Relaxed point defects in SrHg4TeS4 (C2)

Each is one defect in a periodic cell, named by the atoms that it adds and removes. Nearby atoms may have rearranged, and its site needn't be the most stable one. Unless it was free, the lattice is the bulk crystal's, which may come from another functional.

One S vacancy (Hg32S31Sr8Te8), loosely relaxed in r2SCAN+rVV10:
79
Lattice="7.4829 -8.665 0.1199 7.4829 8.665 0.1199 -0.7884 0 16.403" pbc="T T T"
Te 7.561 -4.571 0.305
Te 14.931 0.01 0.275
Te 3.537 2.13 0.416
Hg 4.917 -3.788 1.74
Hg 8.545 6.878 1.803
Hg 8.636 -1.726 1.895
Hg 4.988 0.397 1.852
Hg 8.59 2.619 1.88
Hg 4.876 4.893 1.888
Hg 12.312 0.559 1.984
Hg 8.762 -6.419 2.435
S 5.379 -5.538 3.365
S 5.62 -1.333 3.425
S 5.593 3.141 3.435
S 9.264 5.256 3.44
S 9.318 -3.441 3.482
S 13.038 -1.199 3.511
S 9.277 0.918 3.474
Hg 7.517 -7.351 4.662
Hg 3.845 -1.297 4.983
Hg 7.487 5.257 5.015
Hg 7.557 -3.408 5.066
Hg 11.295 -1.212 5.115
Hg 7.523 0.919 5.061
Hg 3.875 3.167 5.053
Hg 11.127 3.151 5.069
S 2.126 -1.133 6.576
S 9.602 -5.486 6.743
S 5.846 -3.299 6.7
S 9.578 -1.145 6.747
S 5.839 1.025 6.714
S 13.404 1.052 6.68
S 5.804 5.341 6.683
S 9.521 3.222 6.792
Sr 7.105 7.56 8.202
Sr 7.099 -5.51 8.284
Sr 3.36 -3.296 8.271
Sr 7.115 -1.145 8.348
Sr 3.358 1.005 8.266
Sr 10.891 1.037 8.303
Sr 10.836 -3.31 8.405
Sr 7.085 3.199 8.371
S 0.877 1.011 9.811
S 4.625 -5.483 9.876
S 4.635 -1.145 9.925
S 4.608 3.188 9.907
S 8.353 5.427 9.927
S 8.363 -3.337 9.953
S 12.125 -1.115 9.977
S 8.378 1.033 9.97
Hg 6.672 -7.764 11.592
Hg 6.661 -3.468 11.586
Hg 2.927 -1.171 11.57
Hg 10.415 -1.22 11.617
Hg 6.662 0.896 11.616
Hg 2.94 3.073 11.581
Hg 10.378 3.066 11.607
Hg 6.664 5.343 11.578
S 1.156 -1.133 13.141
S 4.893 -3.492 13.161
S 8.625 -1.241 13.179
S 4.846 0.904 13.169
S 8.594 3.113 13.173
S 4.892 5.3 13.15
S 8.646 -5.617 13.274
S 12.381 0.937 13.293
Hg 5.572 -5.955 14.74
Hg 9.325 0.491 14.72
Hg 5.542 2.653 14.664
Hg 9.285 4.847 14.711
Hg 5.511 7.083 14.695
Hg 5.629 -1.879 14.813
Hg 1.729 0.626 14.767
Hg 9.226 -3.886 14.89
Te 2.914 -2.164 16.381
Te 6.681 -0.08 16.503
Te 10.381 2.157 16.539
Te 6.619 4.258 16.502
Te 10.43 -2.168 16.569

One S vacancy (Hg32S31Sr8Te8, charge -2), relaxed in r2SCAN+rVV10:
79
Lattice="7.4829 -8.665 0.1199 7.4829 8.665 0.1199 -0.7884 0 16.403" pbc="T T T"
Te 3.731 -2.215 0.116
Te 7.47 4.377 0.157
Te 7.56 -8.557 0.274
Hg 4.85 0.588 1.774
Hg 4.85 -3.949 1.854
Hg 8.616 -1.462 1.912
Hg 8.655 2.705 1.9
Hg 4.812 4.918 1.86
Hg 12.43 0.586 2.016
Hg 8.552 7.005 2.053
Hg 9.049 -6.287 2.672
S 5.608 -5.642 3.414
S 5.478 -1.143 3.371
S 5.516 3.107 3.355
S 9.282 -3.181 3.466
S 12.867 -1.353 3.456
S 9.323 1.009 3.516
S 9.36 5.227 3.521
Hg 0.467 0.231 4.37
Hg 3.714 3.097 4.886
Hg 7.501 -3.326 5.002
Hg 3.764 -1.251 4.993
Hg 7.534 0.982 5.067
Hg 7.573 5.222 5.076
Hg 11.235 -1.185 5.156
Hg 11.449 2.877 5.278
S 5.792 -3.282 6.645
S 9.572 -5.495 6.713
S 2.185 -1.204 6.748
S 5.838 1.047 6.714
S 13.143 1.011 6.73
S 5.815 5.31 6.658
S 9.529 -1.13 6.799
S 9.6 3.196 6.784
Sr 7.017 -5.57 8.14
Sr 7.022 7.589 8.143
Sr 3.37 -3.355 8.336
Sr 7.078 -1.151 8.332
Sr 3.352 1.033 8.281
Sr 7.13 3.196 8.341
Sr 10.803 -3.33 8.351
Sr 10.837 0.998 8.404
S 0.817 1.026 9.739
S 4.637 -5.521 9.933
S 8.298 -3.381 9.86
S 4.629 -1.115 9.896
S 4.622 3.234 9.866
S 8.306 5.444 9.899
S 12.09 -1.201 10.005
S 8.349 1.016 9.957
Hg 6.614 -3.432 11.532
Hg 2.956 3.099 11.541
Hg 6.659 -7.766 11.558
Hg 3.011 -1.279 11.619
Hg 10.391 -1.285 11.649
Hg 6.647 0.943 11.601
Hg 6.67 5.344 11.609
Hg 10.417 3.1 11.697
S 4.795 -3.348 13.052
S 1.149 -1.228 13.105
S 4.861 1.038 13.135
S 8.6 -5.559 13.151
S 8.571 -1.242 13.167
S 8.604 3.126 13.218
S 4.945 5.373 13.235
S 12.394 0.885 13.289
Hg 1.872 0.522 14.608
Hg 5.579 -5.986 14.678
Hg 9.128 -3.806 14.789
Hg 9.216 0.495 14.761
Hg 5.404 2.788 14.754
Hg 9.253 4.84 14.827
Hg 5.578 7.128 14.857
Hg 5.644 -2.081 15.016
Te 6.629 0.03 16.436
Te 2.908 2.23 16.378
Te 6.734 -4.435 16.516
Te 10.407 -2.148 16.499
Te 10.422 2.127 16.541

One S vacancy (Hg32S31Sr8Te8, charge -1, atomic moments summing to 0.6 μB), relaxed in r2SCAN+rVV10:
79
Lattice="7.4829 -8.665 0.1199 7.4829 8.665 0.1199 -0.7884 0 16.403" pbc="T T T"
Te 7.468 4.312 0.145
Te 7.513 -8.61 0.197
Te 7.541 -4.497 0.169
Te 3.67 2.19 0.175
Hg 4.819 -3.867 1.813
Hg 4.945 0.458 1.786
Hg 8.543 6.873 1.843
Hg 8.672 -1.591 1.921
Hg 8.626 2.624 1.889
Hg 4.877 4.936 1.897
Hg 12.387 0.551 1.987
Hg 8.867 -6.564 2.456
S 5.507 -5.575 3.389
S 9.289 -3.392 3.442
S 5.566 -1.248 3.399
S 5.561 3.135 3.406
S 13.041 -1.237 3.526
S 9.31 0.933 3.499
S 9.313 5.273 3.491
Hg 7.638 -7.553 4.791
Hg 7.522 -3.384 5.01
Hg 3.789 -1.246 4.957
Hg 3.83 3.182 5.01
Hg 7.517 5.237 5.04
Hg 7.53 0.93 5.06
Hg 11.279 3.044 5.15
Hg 11.316 -1.184 5.153
S 2.097 -1.115 6.59
S 9.588 -5.471 6.735
S 5.816 -3.279 6.658
S 5.832 1.035 6.7
S 5.798 5.322 6.672
S 9.566 -1.138 6.752
S 13.241 1.042 6.766
S 9.547 3.207 6.764
Sr 7.056 -5.512 8.243
Sr 7.056 7.568 8.207
Sr 3.337 -3.293 8.256
Sr 7.1 -1.148 8.328
Sr 3.344 1.022 8.263
Sr 10.814 -3.311 8.397
Sr 10.832 1.026 8.384
Sr 7.097 3.19 8.351
S 0.85 1.023 9.774
S 4.602 -5.46 9.873
S 8.332 -3.346 9.918
S 4.619 -1.135 9.871
S 4.614 3.204 9.867
S 8.328 5.421 9.91
S 12.098 -1.15 10
S 8.35 1.019 9.972
Hg 6.669 -7.764 11.565
Hg 6.636 -3.431 11.563
Hg 3.013 -1.241 11.622
Hg 6.635 0.949 11.615
Hg 3 3.049 11.603
Hg 10.398 3.105 11.649
Hg 6.656 5.324 11.582
Hg 10.401 -1.276 11.651
S 4.831 -3.417 13.09
S 1.169 -1.186 13.124
S 4.816 0.971 13.137
S 8.645 -5.589 13.225
S 8.598 -1.255 13.189
S 8.597 3.095 13.193
S 4.904 5.304 13.176
S 12.38 0.911 13.263
Hg 5.597 -5.983 14.676
Hg 9.279 0.495 14.733
Hg 1.793 0.596 14.679
Hg 5.562 7.098 14.732
Hg 5.374 2.689 14.792
Hg 9.254 4.838 14.753
Hg 9.178 -3.851 14.877
Hg 5.697 -2.095 14.992
Te 2.935 -2.188 16.422
Te 10.449 -2.146 16.549
Te 6.674 -0.036 16.472
Te 10.416 2.134 16.544

One S vacancy (Hg32S31Sr8Te8), loosely relaxed in HSE06:
79
Lattice="7.4829 -8.665 0.1199 7.4829 8.665 0.1199 -0.7884 0 16.403" pbc="T T T"
Te 7.565 -4.605 0.312
Te 14.937 -0.009 0.273
Te 3.494 2.094 0.436
Hg 4.934 -3.811 1.727
Hg 4.995 0.392 1.819
Hg 8.531 6.833 1.762
Hg 8.641 -1.748 1.884
Hg 8.595 2.605 1.86
Hg 4.874 4.876 1.868
Hg 12.316 0.55 1.967
Hg 8.719 -6.431 2.434
S 5.364 -5.545 3.35
S 5.58 -1.321 3.412
S 5.557 3.148 3.428
S 9.23 5.259 3.432
S 9.287 -3.442 3.48
S 13.005 -1.197 3.495
S 9.243 0.922 3.465
Hg 7.501 -7.311 4.64
Hg 3.84 -1.292 4.994
Hg 7.479 5.27 5.016
Hg 7.545 -3.389 5.064
Hg 11.286 -1.198 5.11
Hg 7.515 0.934 5.065
Hg 3.875 3.198 5.068
Hg 11.129 3.156 5.061
S 2.151 -1.134 6.607
S 5.864 -3.291 6.715
S 5.856 1.032 6.731
S 13.431 1.057 6.669
S 5.824 5.347 6.695
S 9.615 -5.473 6.759
S 9.6 -1.134 6.76
S 9.545 3.227 6.795
Sr 7.104 7.564 8.202
Sr 7.094 -5.508 8.275
Sr 3.361 -3.293 8.273
Sr 7.113 -1.142 8.345
Sr 3.354 1.013 8.268
Sr 10.904 1.042 8.295
Sr 10.833 -3.307 8.4
Sr 7.087 3.202 8.365
S 0.851 1.017 9.797
S 4.606 -5.472 9.857
S 8.341 -3.334 9.932
S 4.613 -1.132 9.911
S 4.588 3.196 9.892
S 8.335 5.429 9.909
S 12.101 -1.113 9.964
S 8.359 1.038 9.957
Hg 6.678 -7.752 11.595
Hg 6.668 -3.456 11.582
Hg 2.935 -1.156 11.571
Hg 10.42 -1.209 11.619
Hg 6.671 0.918 11.613
Hg 2.945 3.09 11.58
Hg 10.389 3.082 11.604
Hg 6.674 5.351 11.574
S 4.929 -3.491 13.173
S 8.657 -1.235 13.193
S 1.191 -1.133 13.156
S 4.882 0.919 13.172
S 8.631 3.114 13.18
S 4.932 5.309 13.161
S 8.681 -5.613 13.29
S 12.414 0.941 13.308
Hg 9.325 0.481 14.742
Hg 5.565 2.644 14.679
Hg 9.285 4.834 14.73
Hg 5.506 7.073 14.717
Hg 5.575 -5.966 14.755
Hg 5.621 -1.894 14.838
Hg 1.724 0.611 14.78
Hg 9.214 -3.903 14.922
Te 2.916 -2.19 16.392
Te 6.688 -0.119 16.512
Te 10.386 2.132 16.542
Te 6.627 4.241 16.506
Te 10.429 -2.186 16.573

One S vacancy (Hg32S31Sr8Te8, charge -1, atomic moments summing to 0.6 μB), relaxed in HSE06:
79
Lattice="7.4829 -8.665 0.1199 7.4829 8.665 0.1199 -0.7884 0 16.403" pbc="T T T"
Te 0.039 0.034 0.068
Te 7.468 4.279 0.135
Te 7.537 -4.525 0.168
Te 3.666 2.164 0.164
Hg 4.84 -3.89 1.8
Hg 4.955 0.454 1.754
Hg 8.534 6.842 1.806
Hg 8.675 -1.607 1.911
Hg 8.631 2.614 1.867
Hg 4.881 4.924 1.874
Hg 12.393 0.539 1.968
Hg 8.842 -6.569 2.456
S 5.486 -5.584 3.382
S 9.265 -3.38 3.441
S 5.519 -1.234 3.386
S 5.522 3.146 3.398
S 13 -1.235 3.511
S 9.278 0.943 3.489
S 9.283 5.287 3.48
Hg 7.625 -7.562 4.788
Hg 7.512 -3.368 5.008
Hg 3.781 -1.241 4.97
Hg 3.824 3.203 5.021
Hg 7.512 5.26 5.04
Hg 7.522 0.944 5.061
Hg 11.274 3.057 5.145
Hg 11.303 -1.173 5.153
S 2.115 -1.115 6.617
S 5.837 -3.278 6.672
S 5.85 1.038 6.716
S 5.822 5.329 6.684
S 9.598 -5.464 6.751
S 9.582 -1.129 6.77
S 13.251 1.048 6.767
S 9.565 3.214 6.77
Sr 7.045 -5.516 8.237
Sr 7.047 7.578 8.204
Sr 3.338 -3.289 8.254
Sr 7.095 -1.145 8.33
Sr 3.343 1.026 8.263
Sr 7.098 3.192 8.349
Sr 10.817 -3.31 8.393
Sr 10.845 1.032 8.379
S 0.832 1.027 9.757
S 4.584 -5.448 9.863
S 8.314 -3.341 9.894
S 4.598 -1.128 9.862
S 4.6 3.206 9.861
S 8.309 5.425 9.892
S 12.077 -1.148 9.994
S 8.336 1.026 9.953
Hg 6.678 -7.749 11.564
Hg 6.646 -3.422 11.556
Hg 3.022 -1.219 11.623
Hg 6.65 0.963 11.61
Hg 3.005 3.072 11.599
Hg 6.668 5.331 11.581
Hg 10.409 -1.261 11.658
Hg 10.41 3.121 11.651
S 4.864 -3.405 13.093
S 1.202 -1.189 13.137
S 4.853 1.004 13.134
S 8.683 -5.588 13.242
S 8.632 -1.252 13.209
S 8.635 3.099 13.204
S 4.947 5.32 13.193
S 12.415 0.913 13.277
Hg 5.588 -5.985 14.686
Hg 1.804 0.576 14.687
Hg 9.278 0.485 14.759
Hg 5.369 2.682 14.81
Hg 9.254 4.821 14.776
Hg 5.549 7.091 14.759
Hg 9.16 -3.868 14.905
Hg 5.689 -2.123 15.016
Te 2.936 -2.225 16.438
Te 10.44 -2.171 16.549
Te 6.684 -0.079 16.47
Te 10.415 2.11 16.55

One S vacancy (Hg32S31Sr8Te8, charge -2), relaxed in HSE06:
79
Lattice="7.4829 -8.665 0.1199 7.4829 8.665 0.1199 -0.7884 0 16.403" pbc="T T T"
Te 3.735 -2.251 0.122
Te 0.079 0.082 0.143
Te 7.474 4.355 0.148
Hg 4.85 0.567 1.761
Hg 4.803 4.904 1.844
Hg 4.848 -3.975 1.852
Hg 8.601 -1.447 1.91
Hg 8.651 2.702 1.888
Hg 12.451 0.578 2.004
Hg 8.524 6.988 2.037
Hg 9.038 -6.261 2.656
S 5.476 3.112 3.345
S 5.583 -5.667 3.4
S 12.821 -1.367 3.432
S 5.446 -1.148 3.361
S 9.249 -3.149 3.473
S 9.277 1.01 3.502
S 9.309 5.23 3.502
Hg 0.409 0.235 4.369
Hg 3.696 3.123 4.89
Hg 7.471 -3.277 4.997
Hg 3.751 -1.23 4.995
Hg 7.522 1.001 5.072
Hg 7.552 5.224 5.076
Hg 11.222 -1.174 5.153
Hg 11.458 2.872 5.292
S 9.593 -5.479 6.734
S 5.793 -3.272 6.65
S 5.853 1.044 6.726
S 13.126 1.029 6.748
S 5.829 5.309 6.674
S 2.202 -1.208 6.76
S 9.545 -1.122 6.812
S 9.607 3.204 6.785
Sr 7.015 -5.564 8.127
Sr 7.021 7.601 8.135
Sr 3.366 -3.347 8.332
Sr 7.084 -1.154 8.333
Sr 3.351 1.035 8.275
Sr 7.128 3.199 8.344
Sr 10.808 -3.32 8.359
Sr 10.835 1.015 8.417
S 0.804 1.03 9.718
S 8.289 -3.391 9.846
S 4.609 3.231 9.847
S 4.629 -5.494 9.922
S 4.622 -1.112 9.875
S 8.294 5.454 9.889
S 12.082 -1.189 10.003
S 8.331 1.018 9.954
Hg 6.677 -7.739 11.549
Hg 6.637 -3.426 11.528
Hg 2.977 3.111 11.543
Hg 3.045 -1.275 11.627
Hg 6.651 0.982 11.6
Hg 6.687 5.377 11.608
Hg 10.413 -1.258 11.66
Hg 10.444 3.123 11.704
S 4.834 -3.356 13.049
S 1.203 -1.235 13.114
S 4.87 1.062 13.124
S 8.647 -5.561 13.166
S 8.611 -1.236 13.179
S 8.645 3.118 13.229
S 4.981 5.375 13.24
S 12.435 0.887 13.289
Hg 1.893 0.502 14.625
Hg 5.59 -6.003 14.69
Hg 9.129 -3.834 14.82
Hg 9.217 0.475 14.784
Hg 5.404 2.773 14.769
Hg 9.258 4.816 14.843
Hg 5.559 7.114 14.865
Hg 5.646 -2.15 15.055
Te 6.625 -0.003 16.412
Te 2.931 2.203 16.373
Te 6.738 -4.455 16.511
Te 10.407 -2.173 16.499
Te 10.419 2.1 16.549
